Relaxed crystal structures

Na2Pb2O3 (I213), relaxed in HSE06:
{"group": "I2_13", "cell": {"a": 7.908}, "sites": [["Na", "8a", 0.0417, 0.0417, 0.0417], ["Pb", "8a", 0.2731, 0.2731, 0.2731], ["O", "12b", 0.3055, 0, 0.25]]}

K2Pb2O3 (I213), relaxed in HSE06:
{"group": "I2_13", "cell": {"a": 8.523}, "sites": [["K", "8a", 0.0223, 0.0223, 0.0223], ["Pb", "8a", 0.2535, 0.2535, 0.2535], ["O", "12b", 0.2832, 0, 0.25]]}

K2Be2O3 (I213), relaxed in HSE06:
{"group": "I2_13", "cell": {"a": 7.53}, "sites": [["K", "8a", 0.9772, 0.9772, 0.9772], ["Be", "8a", 0.174, 0.174, 0.174], ["O", "12b", 0.2541, 0, 0.25]]}

Rb2Be2O3 (I213), relaxed in HSE06:
{"group": "I2_13", "cell": {"a": 7.747}, "sites": [["Rb", "8a", 0.9722, 0.9722, 0.9722], ["Be", "8a", 0.1694, 0.1694, 0.1694], ["O", "12b", 0.2409, 0, 0.25]]}

Cs2Be2O3 (I213), relaxed in HSE06:
{"group": "I2_13", "cell": {"a": 8.044}, "sites": [["Cs", "8a", 0.9703, 0.9703, 0.9703], ["Be", "8a", 0.1649, 0.1649, 0.1649], ["O", "12b", 0.224, 0, 0.25]]}

As2O5 (I213), relaxed in HSE06:
{"group": "I2_13", "cell": {"a": 8.478}, "sites": [["O", "8a", 0.2747, 0.2747, 0.2747], ["As", "8a", 0.1665, 0.1665, 0.1665], ["O", "12b", 0.0805, 0, 0.25]]}

Rb2Mg2O3 (I213), relaxed in HSE06:
{"group": "I2_13", "cell": {"a": 8.548}, "sites": [["Rb", "8a", 0.9802, 0.9802, 0.9802], ["Mg", "8a", 0.1881, 0.1881, 0.1881], ["O", "12b", 0.2885, 0, 0.25]]}

Li2Ba2O3 (I213), relaxed in HSE06:
{"group": "I2_13", "cell": {"a": 8.006}, "sites": [["Ba", "8a", 0.0187, 0.0187, 0.0187], ["Li", "8a", 0.2184, 0.2184, 0.2184], ["O", "12b", 0.3035, 0, 0.25]]}

Na2Be2O3 (I213), relaxed in HSE06:
{"group": "I2_13", "cell": {"a": 6.977}, "sites": [["Na", "8a", 0.9868, 0.9868, 0.9868], ["Be", "8a", 0.1874, 0.1874, 0.1874], ["O", "12b", 0.2884, 0, 0.25]]}

Li2Be2O3 (I213), relaxed in HSE06:
{"group": "I2_13", "cell": {"a": 6.355}, "sites": [["Li", "8a", 0.9758, 0.9758, 0.9758], ["Be", "8a", 0.1999, 0.1999, 0.1999], ["O", "12b", 0.3301, 0, 0.25]]}

Na2Be2O3 (I213), relaxed in r2SCAN:
{"group": "I2_13", "cell": {"a": 6.971}, "sites": [["Na", "8a", 0.9872, 0.9872, 0.9872], ["Be", "8a", 0.1883, 0.1883, 0.1883], ["O", "12b", 0.289, 0, 0.25]]}

Li2Sr2O3 (I213), relaxed in HSE06:
{"group": "I2_13", "cell": {"a": 7.606}, "sites": [["Sr", "8a", 0.0265, 0.0265, 0.0265], ["Li", "8a", 0.2317, 0.2317, 0.2317], ["O", "12b", 0.3157, 0, 0.25]]}
